Relaxed point defects in Pb5ZrTi4O15 (Cmm2)

Each is one defect in a periodic cell, named by the atoms that it adds and removes. Nearby atoms may have rearranged, and its site needn't be the most stable one. Unless it was free, the lattice is the bulk crystal's, which may come from another functional.

One O vacancy (O59Pb20Ti16Zr4, charge +2), loosely relaxed in r2SCAN:
99
Lattice="-5.5264 0 -8.7613 5.5264 0 -8.7613 -2.7632 -13.8224 0" pbc="T T T"
O -1.373 -9.634 -15.984
O -1.382 -6.909 -15.959
O -1.395 -4.184 -16.008
Ti -2.774 -10.99 -15.54
Ti -0.012 -2.832 -15.538
O -2.769 -10.93 -13.779
O -0.003 -8.298 -13.781
O -2.766 -5.495 -13.798
O -0.004 -2.885 -13.778
Pb 0.002 -10.921 -13.191
Pb -2.76 -8.281 -13.172
Pb 0.005 -5.541 -13.172
Pb -2.764 -2.92 -13.198
Pb 0.033 -0.001 -13.161
O -4.13 -12.412 -11.666
O -1.366 -1.407 -11.665
O -1.457 -12.385 -11.646
O -4.168 -9.651 -11.623
O -1.378 -9.646 -11.595
O 1.374 -9.649 -11.592
O -4.145 -6.911 -11.568
O -1.38 -6.905 -11.57
O 1.381 -6.911 -11.572
O -4.122 -4.172 -11.623
O -1.409 -4.169 -11.62
O 1.388 -4.174 -11.592
O 1.307 -1.437 -11.646
Zr 2.763 -0.001 -11.314
Ti -2.784 -11.012 -11.214
Ti -5.527 -8.258 -11.174
Ti 0 -8.266 -11.19
Ti -2.764 -5.564 -11.175
Ti 2.763 -5.557 -11.19
Ti -0.022 -2.811 -11.215
Zr -2.763 -0.001 -11.077
O -2.781 -11.021 -9.451
O 2.779 -11.019 -9.451
O -5.509 -2.804 -9.451
O -0.017 -2.805 -9.451
O -5.526 -8.3 -9.407
O -0.002 -8.323 -9.415
O -2.765 -5.523 -9.408
O 2.764 -5.501 -9.415
O 2.763 0.001 -9.277
O -2.763 0 -9.133
Pb -0.003 -10.824 -8.853
Pb 2.764 -2.997 -8.852
Pb -5.524 -10.916 -8.764
Pb -2.786 -8.282 -8.794
Pb 2.784 -8.284 -8.799
Pb -5.506 -5.541 -8.794
Pb -0.021 -5.54 -8.798
Pb -2.766 -2.905 -8.765
Pb -5.409 0 -8.751
Pb -0.121 -0.001 -8.752
O 1.371 -9.638 -7.252
O 1.39 -4.186 -7.253
Zr 2.762 -0.001 -7.311
O -6.964 -12.369 -7.183
O -4.089 -12.37 -7.184
O -4.156 -9.636 -7.219
O -1.37 -9.639 -7.247
O -4.145 -6.911 -7.196
O -1.382 -6.914 -7.198
O 1.381 -6.912 -7.205
O -4.135 -4.187 -7.218
O -1.392 -4.188 -7.224
O -4.201 -1.453 -7.183
O -1.326 -1.454 -7.183
O -1.437 -12.378 -7.131
O 1.434 -12.377 -7.129
O 1.329 -1.447 -7.13
O 4.198 -1.445 -7.132
Ti -2.753 -10.991 -6.776
Ti -5.527 -8.26 -6.791
Ti 0.001 -8.256 -6.805
Ti -2.764 -5.562 -6.791
Ti 2.762 -5.567 -6.805
Ti 0.01 -2.833 -6.778
Zr -2.763 -0.001 -6.779
O -2.761 -10.938 -5.016
O 0.001 -8.328 -5.037
O -2.762 -5.525 -5.019
O 0.004 -2.895 -5.017
O -2.764 0 -4.802
Pb 0.001 -10.902 -4.435
Pb -2.77 -8.281 -4.41
Pb -0.004 -5.542 -4.411
Pb -2.764 -2.901 -4.43
Pb -0.036 0.001 -4.4
O -4.071 -12.386 -2.884
O -1.398 -12.416 -2.904
O -1.356 -9.654 -2.859
O -1.308 -1.437 -2.884
O 1.367 -1.41 -2.905
O -1.385 -6.918 -2.809
O -1.386 -4.177 -2.833
Ti -2.742 -11.012 -2.454
Ti 0.02 -2.81 -2.453

One Zr vacancy (O60Pb20Ti16Zr3, charge -4), loosely relaxed in r2SCAN:
99
Lattice="-5.5264 0 -8.7613 5.5264 0 -8.7613 -2.7632 -13.8224 0" pbc="T T T"
O -1.365 -9.619 -16.011
O -1.386 -6.931 -16.018
O -1.364 -4.25 -15.967
O -1.284 -1.567 -15.934
Ti -2.764 -10.995 -15.522
Ti 0.001 -2.838 -15.526
O 0.003 -8.266 -13.834
O -2.76 -5.591 -13.818
O -2.794 -10.991 -13.733
O -0.029 -2.853 -13.736
Pb -3.107 -13.819 -13.339
Pb -2.762 -2.58 -13.291
Pb 0 -10.998 -13.183
Pb -2.786 -8.277 -13.19
Pb -0.022 -5.528 -13.192
O -4.1 -12.359 -11.553
O -1.426 -12.323 -11.619
O -4.146 -9.631 -11.639
O -1.373 -9.609 -11.64
O 1.372 -9.61 -11.643
O -4.144 -6.913 -11.639
O -1.38 -6.906 -11.634
O 1.383 -6.913 -11.63
O -4.145 -4.197 -11.635
O -1.377 -4.195 -11.635
O 1.393 -4.215 -11.644
O -1.334 -1.465 -11.551
O 1.34 -1.502 -11.625
Zr 2.761 -0.002 -11.422
Ti -2.753 -10.991 -11.21
Ti -5.524 -8.316 -11.238
Ti -0.004 -8.263 -11.207
Ti 2.769 -5.56 -11.207
Ti -2.763 -5.506 -11.238
Ti 0.013 -2.831 -11.209
Zr -2.76 -0.002 -11.089
O -5.526 -8.312 -9.471
O -2.762 -5.512 -9.471
O -2.767 -10.915 -9.445
O 2.761 -10.932 -9.444
O -0.003 -8.256 -9.447
O 2.767 -5.568 -9.448
O -5.522 -2.909 -9.443
O 0.006 -2.894 -9.444
O 2.766 -0.005 -9.403
O -2.762 -0.002 -9.114
Pb -5.527 -11.015 -8.755
Pb -2.748 -8.315 -8.828
Pb 2.745 -8.312 -8.817
Pb -5.54 -5.508 -8.828
Pb 0.021 -5.51 -8.817
Pb -2.758 -2.809 -8.754
Pb 0.002 -11.203 -8.632
Pb 2.763 -2.621 -8.636
Pb 0.395 0 -8.586
Pb 5.131 -0.004 -8.589
O -4.157 -9.608 -7.259
O -4.144 -6.913 -7.259
O -1.375 -6.893 -7.257
O 1.383 -6.913 -7.256
O -4.132 -4.218 -7.259
O -1.477 -12.258 -7.173
O 1.478 -12.268 -7.175
O -1.399 -9.575 -7.207
O 1.388 -9.591 -7.2
O -1.397 -4.205 -7.248
O 1.375 -4.236 -7.198
O 1.291 -1.561 -7.173
O -6.933 -12.315 -7.139
O -4.121 -12.307 -7.139
O -4.164 -1.52 -7.137
O -1.35 -1.507 -7.14
Zr -2.762 -0.002 -6.867
Ti -2.762 -10.987 -6.765
Ti -5.529 -8.258 -6.839
Ti 0.001 -8.267 -6.823
Ti -2.76 -5.566 -6.839
Ti 2.763 -5.557 -6.823
Ti 0.003 -2.831 -6.759
O -0.001 -8.236 -5.057
O -2.764 -5.56 -5.073
O -2.735 -10.973 -4.975
O 0.034 -2.835 -4.971
O -2.759 -0.001 -4.87
Pb 0.338 -0.001 -4.568
O 2.766 -0.008 -4.579
Pb -0.003 -11.224 -4.518
Pb -2.741 -8.295 -4.432
Pb 0.027 -5.545 -4.428
Pb -2.762 -2.827 -4.423
O -4.097 -12.327 -2.863
O -1.383 -9.632 -2.877
O -1.382 -6.919 -2.873
O -1.39 -4.215 -2.879
O -1.333 -1.5 -2.859
O -1.425 -12.36 -2.792
O 1.339 -1.466 -2.786
Ti -2.775 -10.994 -2.447
Ti -0.007 -2.834 -2.448

One Zr vacancy (O60Pb20Ti16Zr3, charge -3, atomic moments summing to 0.8 μB), relaxed in r2SCAN:
99
Lattice="-5.5264 0 -8.7613 5.5264 0 -8.7613 -2.7632 -13.8224 0" pbc="T T T"
O -1.362 -9.625 -16.015
O -1.388 -6.931 -16.017
O -1.369 -4.243 -15.972
O -1.308 -1.573 -15.929
Ti -2.751 -10.978 -15.529
Ti 0.012 -2.856 -15.533
O 0.005 -8.27 -13.836
O -2.758 -5.584 -13.812
O -0.016 -2.863 -13.751
O -2.786 -10.987 -13.746
Pb -3.138 -13.812 -13.348
Pb -2.759 -2.621 -13.259
Pb 0.002 -10.977 -13.184
Pb -2.782 -8.277 -13.177
Pb -0.019 -5.532 -13.182
O -4.099 -12.358 -11.558
O -1.42 -12.321 -11.62
O -4.145 -9.633 -11.631
O -1.372 -9.611 -11.635
O 1.37 -9.612 -11.636
O -4.144 -6.913 -11.63
O -1.379 -6.907 -11.626
O 1.383 -6.913 -11.62
O -4.145 -4.194 -11.628
O -1.374 -4.195 -11.627
O 1.395 -4.215 -11.637
O -1.332 -1.468 -11.556
O 1.347 -1.507 -11.627
Zr 2.763 -0.002 -11.476
Ti -2.748 -11.002 -11.202
Ti -5.524 -8.315 -11.228
Ti -0.003 -8.264 -11.199
Ti 2.768 -5.56 -11.2
Ti -2.763 -5.506 -11.228
Ti 0.017 -2.821 -11.2
Zr -2.761 -0.002 -11.095
O -5.524 -8.307 -9.46
O -2.763 -5.517 -9.46
O -2.759 -10.932 -9.435
O 2.755 -10.949 -9.433
O -0.002 -8.255 -9.437
O 2.766 -5.569 -9.437
O -5.531 -2.892 -9.433
O 0.012 -2.877 -9.433
O 2.765 -0.003 -9.393
O -2.762 -0.002 -9.124
Pb -5.529 -11.024 -8.78
Pb -2.75 -8.312 -8.831
Pb 2.749 -8.31 -8.818
Pb -5.537 -5.512 -8.831
Pb 0.015 -5.513 -8.818
Pb -2.758 -2.8 -8.78
Pb 0.007 -11.123 -8.671
Pb 2.759 -2.703 -8.672
Pb -2.278 -13.817 -8.522
Pb 5.042 -0.011 -8.526
O -4.16 -9.614 -7.265
O -4.144 -6.913 -7.264
O -1.373 -6.893 -7.255
O -4.128 -4.211 -7.265
O -1.4 -4.199 -7.253
O -6.953 -12.332 -7.166
O -4.095 -12.328 -7.169
O -1.453 -12.252 -7.169
O 1.462 -12.268 -7.177
O -1.393 -9.581 -7.212
O 1.382 -9.6 -7.202
O 1.383 -6.913 -7.248
O 1.382 -4.227 -7.201
O 1.307 -1.561 -7.175
O -4.191 -1.498 -7.168
O -1.331 -1.491 -7.166
Zr -2.762 -0.001 -6.889
Ti -2.773 -10.968 -6.773
Ti -5.528 -8.257 -6.839
Ti 0.002 -8.26 -6.815
Ti -2.76 -5.567 -6.839
Ti 2.763 -5.565 -6.814
Ti -0.01 -2.848 -6.767
O -0.004 -8.245 -5.051
O -2.766 -5.556 -5.075
O -2.745 -10.962 -4.99
O 0.027 -2.84 -4.984
O -2.761 -0.001 -4.884
Pb 0.368 -0.004 -4.577
O 2.765 -0.011 -4.585
Pb -0.005 -11.18 -4.484
Pb -2.744 -8.291 -4.421
Pb 0.023 -5.545 -4.415
Pb -2.763 -2.848 -4.422
O -4.105 -12.322 -2.866
O -1.385 -9.633 -2.869
O -1.382 -6.919 -2.864
O -1.39 -4.214 -2.874
O -1.338 -1.503 -2.861
O -1.426 -12.357 -2.798
O 1.338 -1.468 -2.792
Ti -2.779 -11.004 -2.438
Ti -0.012 -2.823 -2.44

One Ti vacancy (O60Pb20Ti15Zr4, charge -4), loosely relaxed in r2SCAN:
99
Lattice="-5.5264 0 -8.7613 5.5264 0 -8.7613 -2.7632 -13.8224 0" pbc="T T T"
O -1.246 -7.042 -15.966
O -1.262 -4.066 -15.971
O -1.34 -9.707 -15.94
O -1.287 -1.392 -15.916
Ti -2.766 -10.999 -15.572
Ti 0.015 -2.81 -15.52
O -2.76 -11.056 -13.807
O 0.003 -8.291 -13.733
O -0.007 -2.86 -13.729
Pb -2.761 -3.169 -13.372
Pb -2.763 -8.007 -13.312
O -2.765 -5.54 -13.328
Pb -0.187 -5.546 -13.254
Pb -2.776 -13.806 -13.175
Pb -0.021 -10.986 -13.182
O -4.098 -12.355 -11.632
O -1.437 -12.37 -11.622
O -1.357 -9.654 -11.646
O 1.38 -9.659 -11.638
O -4.163 -9.641 -11.645
O 1.385 -6.931 -11.623
O 1.392 -4.172 -11.637
O -1.294 -1.419 -11.613
O 1.349 -1.443 -11.637
O -4.158 -6.929 -11.533
O -1.373 -6.936 -11.535
O -4.15 -4.154 -11.544
O -1.374 -4.157 -11.545
Ti 2.762 -5.552 -11.297
Zr -2.761 -0.039 -11.258
Ti -2.769 -10.947 -11.237
Ti -5.533 -8.274 -11.219
Ti 0.005 -8.276 -11.217
Ti -2.763 -5.547 -11.198
Ti 0.005 -2.814 -11.213
Zr 2.761 0 -11.209
O -2.768 -10.941 -9.473
O -5.516 -8.358 -9.457
O -0.011 -8.347 -9.455
O 2.76 -5.524 -9.52
O 2.77 -10.982 -9.427
O -2.765 -5.524 -9.389
O -5.521 -2.779 -9.448
O -0.002 -2.764 -9.449
O -5.525 -13.819 -9.278
O -0.002 -13.82 -9.24
Pb -5.541 -10.952 -8.826
Pb 0.018 -10.952 -8.805
Pb -2.761 -8.218 -8.817
Pb -2.767 -2.923 -8.814
Pb 0 -0.066 -8.81
Pb 2.761 -8.051 -8.625
Pb -5.675 -5.549 -8.633
Pb 0.151 -5.542 -8.638
Pb 2.768 -3.081 -8.649
O -6.978 -12.393 -7.258
O -4.086 -12.371 -7.266
O 1.433 -12.363 -7.259
O -1.42 -12.338 -7.267
O -4.135 -9.66 -7.27
O -1.394 -9.641 -7.263
O -4.17 -1.453 -7.252
O -1.35 -1.441 -7.261
O 1.348 -9.687 -7.172
O 1.246 -7.027 -7.206
O -4.109 -6.939 -7.175
O -1.413 -6.926 -7.176
O -4.11 -4.173 -7.189
O -1.422 -4.163 -7.184
O 1.262 -4.056 -7.205
O 1.276 -1.379 -7.159
Zr -5.527 -13.812 -6.865
Zr 0 -13.818 -6.852
Ti -2.759 -10.999 -6.843
Ti -5.507 -8.297 -6.767
Ti -0.018 -8.282 -6.76
Ti -2.765 -5.558 -6.786
Ti -0.02 -2.805 -6.757
O -2.766 -10.997 -5.076
O 0.001 -8.26 -4.967
O -2.765 -5.543 -5.013
O -0.001 -2.837 -4.967
O -5.521 -13.796 -4.887
O -0.004 -13.736 -4.873
Pb 0.201 -5.547 -4.496
Pb 0.022 -11.004 -4.424
Pb -2.763 -8.268 -4.416
Pb -2.765 -2.856 -4.409
Pb 0.017 -0.01 -4.405
O -1.429 -12.351 -2.858
O -1.384 -9.65 -2.875
O -1.388 -6.925 -2.856
O -1.399 -4.168 -2.872
O -1.347 -1.44 -2.875
O -4.089 -12.367 -2.848
O 1.291 -1.416 -2.849
Ti -2.757 -10.986 -2.423
Ti -0.005 -2.818 -2.449
Pb -0.001 -0.051 -0.034

One Ti vacancy (O60Pb20Ti15Zr4, charge -3, atomic moments summing to 0.8 μB), loosely relaxed in r2SCAN:
99
Lattice="-5.5264 0 -8.7613 5.5264 0 -8.7613 -2.7632 -13.8224 0" pbc="T T T"
O -1.253 -7.035 -15.958
O -1.27 -4.043 -15.997
O -1.334 -9.702 -15.943
O -1.275 -1.391 -15.93
Ti -2.764 -10.985 -15.57
Ti 0.026 -2.81 -15.52
O -2.759 -11.006 -13.8
O 0.014 -8.308 -13.724
O -0.005 -2.842 -13.731
O -2.873 -5.433 -13.47
Pb -2.734 -2.981 -13.351
Pb -2.77 -13.809 -13.183
Pb -0.01 -10.978 -13.185
Pb -2.79 -8.199 -13.193
Pb -0.081 -5.525 -13.181
O -4.142 -9.627 -11.66
O -1.376 -9.638 -11.657
O -4.097 -4.223 -11.681
O 1.381 -4.187 -11.657
O -4.096 -12.351 -11.628
O -1.43 -12.368 -11.612
O 1.377 -9.656 -11.613
O -4.135 -6.926 -11.561
O -1.394 -6.924 -11.568
O 1.369 -6.918 -11.626
O -1.387 -4.186 -11.576
O 1.349 -1.455 -11.622
O -1.301 -1.424 -11.631
Ti 2.764 -5.548 -11.295
Ti -2.766 -10.975 -11.224
Ti -5.533 -8.274 -11.21
Ti -0.002 -8.276 -11.211
Ti -0.01 -2.813 -11.215
Zr -2.761 -0.023 -11.246
Zr 2.77 -0.007 -11.198
Ti -2.75 -5.568 -11.133
O -2.77 -10.955 -9.466
O -5.495 -8.35 -9.455
O -0.037 -8.338 -9.457
O 2.76 -5.517 -9.523
O -5.449 -2.824 -9.52
O -0.035 -2.764 -9.46
O 2.777 -10.998 -9.413
O -2.777 -5.521 -9.376
O -2.762 -0.003 -9.271
O 0.002 -13.808 -9.231
Pb -5.545 -10.948 -8.813
Pb 0.02 -10.949 -8.8
Pb -2.767 -8.255 -8.784
Pb -2.763 -2.895 -8.793
Pb 0.002 -0.059 -8.799
Pb 2.766 -3.06 -8.679
Pb 2.759 -8.055 -8.616
Pb -5.693 -5.544 -8.627
Pb 0.155 -5.531 -8.632
O 1.44 -12.352 -7.251
O -1.417 -12.333 -7.255
O -4.135 -9.663 -7.264
O -1.398 -9.645 -7.26
O -4.166 -1.455 -7.263
O -1.349 -1.44 -7.261
O -6.979 -12.391 -7.242
O -4.083 -12.373 -7.248
O 1.346 -9.68 -7.178
O 1.236 -7.021 -7.215
O -4.112 -6.94 -7.16
O -1.421 -6.924 -7.158
O -4.114 -4.176 -7.177
O -1.426 -4.168 -7.16
O 1.267 -4.035 -7.241
O 1.278 -1.377 -7.156
Zr -5.527 -13.81 -6.852
Zr 0.008 -13.811 -6.857
Ti -2.76 -11.002 -6.83
Ti -5.509 -8.294 -6.752
Ti -0.023 -8.285 -6.759
Ti -2.777 -5.561 -6.775
Ti -0.024 -2.806 -6.759
O -2.762 -10.997 -5.06
O -0.003 -8.288 -4.966
O -2.788 -5.552 -4.997
O 0.009 -2.831 -4.969
O -5.518 -13.815 -4.871
O 0.005 -13.758 -4.873
Pb 0.054 -5.571 -4.507
Pb -2.747 -13.81 -4.42
Pb 0.012 -10.994 -4.433
Pb -2.771 -8.297 -4.419
Pb -2.767 -2.836 -4.423
O -1.433 -12.363 -2.853
O -1.371 -9.657 -2.854
O -1.388 -6.928 -2.855
O -1.386 -4.19 -2.904
O -1.326 -1.454 -2.863
O 1.333 -1.448 -2.893
O -4.088 -12.37 -2.838
Ti 0.019 -2.828 -2.512
Ti -2.758 -10.992 -2.405
Pb 0.006 -0.041 -0.029

One interstitial O atom (O61Pb20Ti16Zr4, charge -2), loosely relaxed in r2SCAN:
101
Lattice="-5.5264 0 -8.7613 5.5264 0 -8.7613 -2.7632 -13.8224 0" pbc="T T T"
O -1.388 -9.626 -15.957
O -1.39 -6.916 -15.981
O -1.38 -4.19 -15.958
Ti -0.037 -2.791 -15.554
Ti -2.756 -10.982 -15.527
O -2.781 -10.963 -13.763
O 0.05 -8.311 -13.782
O -2.767 -5.561 -13.807
O -0.055 -2.798 -13.777
O -2.536 -0.27 -13.582
Pb 0.119 -10.942 -13.216
Pb -2.773 -8.254 -13.181
Pb -0.002 -5.544 -13.166
Pb -2.74 -2.744 -13.206
Pb -0.129 -0.075 -13.208
O -4.1 -12.373 -11.613
O -4.138 -9.556 -11.628
O -1.369 -9.604 -11.617
O -4.145 -6.89 -11.601
O -1.387 -6.898 -11.612
O 1.362 -6.895 -11.575
O -4.15 -4.201 -11.568
O -1.375 -4.201 -11.591
O 1.395 -4.198 -11.619
O 1.329 -1.492 -11.568
O 1.357 -9.62 -11.54
O -1.311 -1.478 -11.497
O -1.427 -12.355 -11.449
Ti -2.762 -10.97 -11.256
Zr 2.748 -0.006 -11.25
Ti -5.522 -8.26 -11.185
Ti -0.013 -8.249 -11.18
Ti 2.772 -5.58 -11.173
Ti -2.775 -5.533 -11.172
Ti 0.011 -2.863 -11.153
Zr -2.774 0 -11.184
O -2.929 -10.819 -9.516
O 2.784 -10.987 -9.422
O -5.51 -8.3 -9.411
O -0.035 -8.258 -9.405
O 2.761 -5.559 -9.409
O -2.764 -5.517 -9.408
O 0.026 -2.89 -9.383
O -5.545 -2.845 -9.361
O 2.916 -0.154 -9.273
O -5.499 -13.793 -9.203
Pb 0.064 -10.927 -8.955
Pb -0.052 -0.081 -8.948
Pb -5.437 -10.967 -8.761
Pb -2.797 -8.386 -8.779
Pb 2.788 -8.283 -8.775
Pb 0.001 -5.554 -8.79
Pb -5.534 -5.541 -8.761
Pb -2.792 -2.846 -8.757
Pb 2.792 -2.732 -8.783
Pb 2.668 -13.817 -8.742
O -1.433 -12.358 -7.985
O -4.021 -12.392 -7.164
O 1.397 -12.336 -7.21
O -1.348 -9.717 -7.2
O -4.179 -9.619 -7.233
O 1.389 -9.62 -7.231
O -4.166 -6.889 -7.188
O -1.393 -6.934 -7.19
O 1.371 -6.908 -7.222
O -4.134 -4.171 -7.209
O -1.385 -4.205 -7.23
O 1.391 -4.183 -7.204
O -4.198 -1.453 -7.183
O -1.353 -1.488 -7.22
O 1.299 -1.42 -7.229
O 4.175 -1.437 -7.182
O -6.959 -12.357 -7.138
Zr -5.523 -13.819 -6.808
Zr -0.165 -13.662 -6.848
Ti -5.493 -8.295 -6.8
Ti -0.009 -8.276 -6.814
Ti -2.768 -5.563 -6.801
Ti 2.762 -5.55 -6.808
Ti -0.001 -2.839 -6.813
Ti -2.548 -11.222 -6.721
O -1.431 -12.43 -5.699
O -0.004 -8.26 -5.053
O -2.991 -10.72 -4.964
O -2.758 -5.512 -5.041
O -0.005 -2.861 -5.047
O -2.716 -0.025 -4.828
Pb -2.787 -8.349 -4.476
Pb 0.004 -10.967 -4.408
Pb 0.006 -5.536 -4.407
Pb -2.74 -2.855 -4.385
Pb -0.005 -0.042 -4.387
O -4.076 -12.365 -2.817
O -1.417 -12.364 -2.816
O -1.373 -9.615 -2.831
O -1.371 -6.899 -2.799
O -1.382 -4.213 -2.839
O -1.366 -1.551 -2.772
O 1.339 -1.488 -2.767
Ti -2.74 -10.989 -2.428
Ti -0.007 -2.843 -2.375

One interstitial O atom (O61Pb20Ti16Zr4, charge -1, atomic moments summing to 0.9 μB), loosely relaxed in r2SCAN:
101
Lattice="-5.5264 0 -8.7613 5.5264 0 -8.7613 -2.7632 -13.8224 0" pbc="T T T"
O -1.384 -9.629 -15.963
O -1.383 -6.917 -15.971
O -1.382 -4.189 -15.958
Ti -2.751 -10.988 -15.532
Ti -0.019 -2.807 -15.547
O -2.785 -10.961 -13.769
O 0.04 -8.309 -13.785
O -2.763 -5.558 -13.798
O -0.04 -2.802 -13.772
Pb 0.058 -10.956 -13.182
Pb -2.767 -8.257 -13.173
Pb -0.004 -5.543 -13.16
Pb -2.743 -2.776 -13.193
Pb -0.097 -0.071 -13.189
O -4.1 -12.364 -11.611
O -4.146 -9.581 -11.621
O -1.377 -9.604 -11.601
O -4.144 -6.9 -11.591
O -1.382 -6.898 -11.598
O 1.368 -6.902 -11.571
O -4.148 -4.199 -11.574
O -1.382 -4.194 -11.588
O 1.39 -4.2 -11.606
O 1.337 -1.493 -11.561
O -1.426 -12.356 -11.471
O 1.352 -9.627 -11.537
O -1.307 -1.465 -11.505
Zr -5.541 -13.817 -11.206
Ti -2.759 -10.979 -11.221
Ti -5.524 -8.261 -11.181
Ti -0.01 -8.253 -11.169
Ti 2.769 -5.571 -11.167
Ti -2.773 -5.539 -11.17
Ti 0.007 -2.86 -11.151
Zr 2.751 -0.007 -11.226
O -2.893 -10.855 -9.475
O 2.786 -11.001 -9.434
O -5.519 -8.298 -9.409
O -0.03 -8.268 -9.394
O 2.765 -5.555 -9.402
O -2.766 -5.518 -9.405
O 0.018 -2.876 -9.38
O -5.537 -2.847 -9.373
O 2.906 -0.13 -9.251
O -5.5 -13.791 -9.222
Pb 0.102 -10.902 -8.913
Pb -0.095 -0.129 -8.909
Pb -5.458 -10.979 -8.781
Pb -2.784 -8.354 -8.794
Pb 2.792 -8.276 -8.779
Pb 0.003 -5.55 -8.787
Pb -5.528 -5.544 -8.767
Pb -2.794 -2.855 -8.765
Pb 2.791 -2.781 -8.785
Pb 5.469 0 -8.767
O -1.429 -12.378 -7.885
O -6.96 -12.36 -7.151
O -4.051 -12.371 -7.173
O 1.411 -12.345 -7.219
O -1.366 -9.69 -7.202
O -4.166 -9.629 -7.237
O 1.377 -9.633 -7.239
O -4.157 -6.9 -7.189
O -1.387 -6.924 -7.19
O 1.377 -6.913 -7.214
O -4.138 -4.177 -7.207
O -1.39 -4.196 -7.223
O 1.389 -4.19 -7.202
O -4.19 -1.459 -7.186
O -1.336 -1.468 -7.226
O 1.313 -1.44 -7.226
O 4.194 -1.448 -7.193
Zr -0.081 -13.749 -6.85
Zr -5.529 -13.816 -6.806
Ti -5.502 -8.289 -6.797
Ti -0.005 -8.266 -6.81
Ti -2.769 -5.562 -6.797
Ti 2.766 -5.553 -6.8
Ti 0.003 -2.846 -6.808
Ti -2.685 -11.076 -6.721
O -1.448 -12.393 -5.9
O -3.01 -10.722 -4.97
O 0.004 -8.268 -5.047
O -2.76 -5.519 -5.035
O -0.007 -2.851 -5.041
O 2.982 -0.234 -4.832
O -2.71 -0.028 -4.829
Pb 0.043 -10.942 -4.406
Pb -2.786 -8.302 -4.442
Pb 0.007 -5.536 -4.402
Pb -2.753 -2.856 -4.385
Pb -0.04 -0.071 -4.388
O -1.424 -12.363 -2.892
O -4.079 -12.372 -2.83
O -1.375 -9.619 -2.841
O -1.372 -6.898 -2.8
O -1.388 -4.203 -2.833
O -1.345 -1.521 -2.797
O 1.339 -1.484 -2.791
Ti -2.745 -10.992 -2.44
Ti -0.002 -2.846 -2.384

One interstitial Zr atom (O60Pb20Ti16Zr5, charge +4), loosely relaxed in r2SCAN:
101
Lattice="-5.5264 0 -8.7613 5.5264 0 -8.7613 -2.7632 -13.8224 0" pbc="T T T"
O -1.409 -9.685 -16.024
O -1.448 -6.908 -15.949
O -1.401 -4.192 -15.927
Ti -2.805 -11.049 -15.541
Ti -0.019 -2.85 -15.498
O -2.864 -10.933 -13.769
O -2.827 -5.542 -13.764
O 0.021 -2.894 -13.73
Pb 0.143 -10.87 -13.284
Pb -2.754 -13.817 -13.165
Pb -2.846 -8.3 -13.202
Pb 0.044 -5.528 -13.205
Pb -2.771 -2.828 -13.187
O -1.459 -12.39 -11.615
O -4.123 -12.32 -11.575
O -1.364 -6.931 -11.573
O -4.165 -4.195 -11.597
O -1.395 -4.171 -11.628
O 1.353 -4.198 -11.562
O 1.34 -1.463 -11.568
O -1.321 -1.435 -11.576
O -1.361 -9.618 -11.543
O 1.385 -9.615 -11.466
O -4.118 -6.941 -11.53
O -4.114 -9.597 -11.443
O 1.388 -6.892 -11.403
Zr 0.003 -13.805 -11.212
Ti -2.719 -11.067 -11.165
Ti -2.743 -5.487 -11.226
Ti -0.013 -2.81 -11.201
Zr -2.779 -0.001 -11.227
Ti -5.496 -8.258 -11.068
Ti -0.036 -8.256 -11.077
Ti 2.743 -5.412 -11.067
Pb -2.776 -8.265 -9.521
O -2.715 -5.531 -9.457
O -2.658 -11.066 -9.37
O -5.528 -2.833 -9.401
O -0.018 -2.831 -9.416
O 2.724 -11.114 -9.311
O -5.542 -8.18 -9.301
O -0.067 -8.228 -9.321
O 2.723 -5.43 -9.308
O 0.011 -13.81 -9.22
O -2.818 -0.027 -9.231
Pb -5.671 -11.176 -8.911
Pb -5.53 -5.426 -8.858
Pb -0.011 -0.259 -8.871
Pb 0.045 -11.073 -8.827
Pb 2.599 -8.24 -8.806
Pb -0.011 -5.443 -8.829
Pb -2.805 -2.806 -8.817
Pb 2.769 -2.804 -8.765
Pb 5.491 -0.091 -8.77
O -4.115 -9.606 -7.683
O -4.167 -12.406 -7.275
O -1.417 -9.563 -7.291
O 1.364 -9.64 -7.25
O -4.067 -6.93 -7.327
O -6.984 -12.391 -7.152
O -1.416 -12.385 -7.184
O 1.393 -12.372 -7.155
Ti -2.804 -11.18 -7.176
Ti -5.724 -8.286 -7.152
O 1.335 -6.888 -7.21
O -4.173 -4.2 -7.231
O -1.378 -4.221 -7.188
O 1.365 -4.166 -7.176
O -4.213 -1.507 -7.181
O -1.35 -1.496 -7.215
O 1.299 -1.462 -7.19
O 4.19 -1.481 -7.152
O -1.508 -7.02 -6.931
Ti 0.063 -8.274 -6.799
Ti -2.781 -5.458 -6.789
Ti 2.727 -5.494 -6.774
Zr -2.807 -0.053 -6.795
Zr 2.759 -0.03 -6.774
Ti -0.015 -2.836 -6.746
Zr -2.985 -8.477 -6.463
O -2.985 -10.525 -5.462
O -5.06 -8.43 -5.45
O 0.099 -8.359 -5.019
O -2.882 -5.512 -5.023
O -0.027 -2.83 -4.978
O -0.017 -13.807 -4.8
O -2.748 -0.048 -4.823
Pb 0.041 -10.982 -4.404
Pb -0.005 -5.523 -4.396
Pb -2.781 -2.798 -4.409
Pb -0.021 -0.089 -4.408
Pb -2.687 -8.186 -3.753
O -4.111 -12.305 -2.885
O -1.461 -12.332 -2.822
O -1.419 -4.149 -2.79
O 1.329 -1.465 -2.84
O -1.304 -1.422 -2.819
O -1.362 -9.629 -2.63
O -1.336 -6.837 -2.624
Ti -0.005 -2.811 -2.414
Ti -2.785 -11.065 -2.303
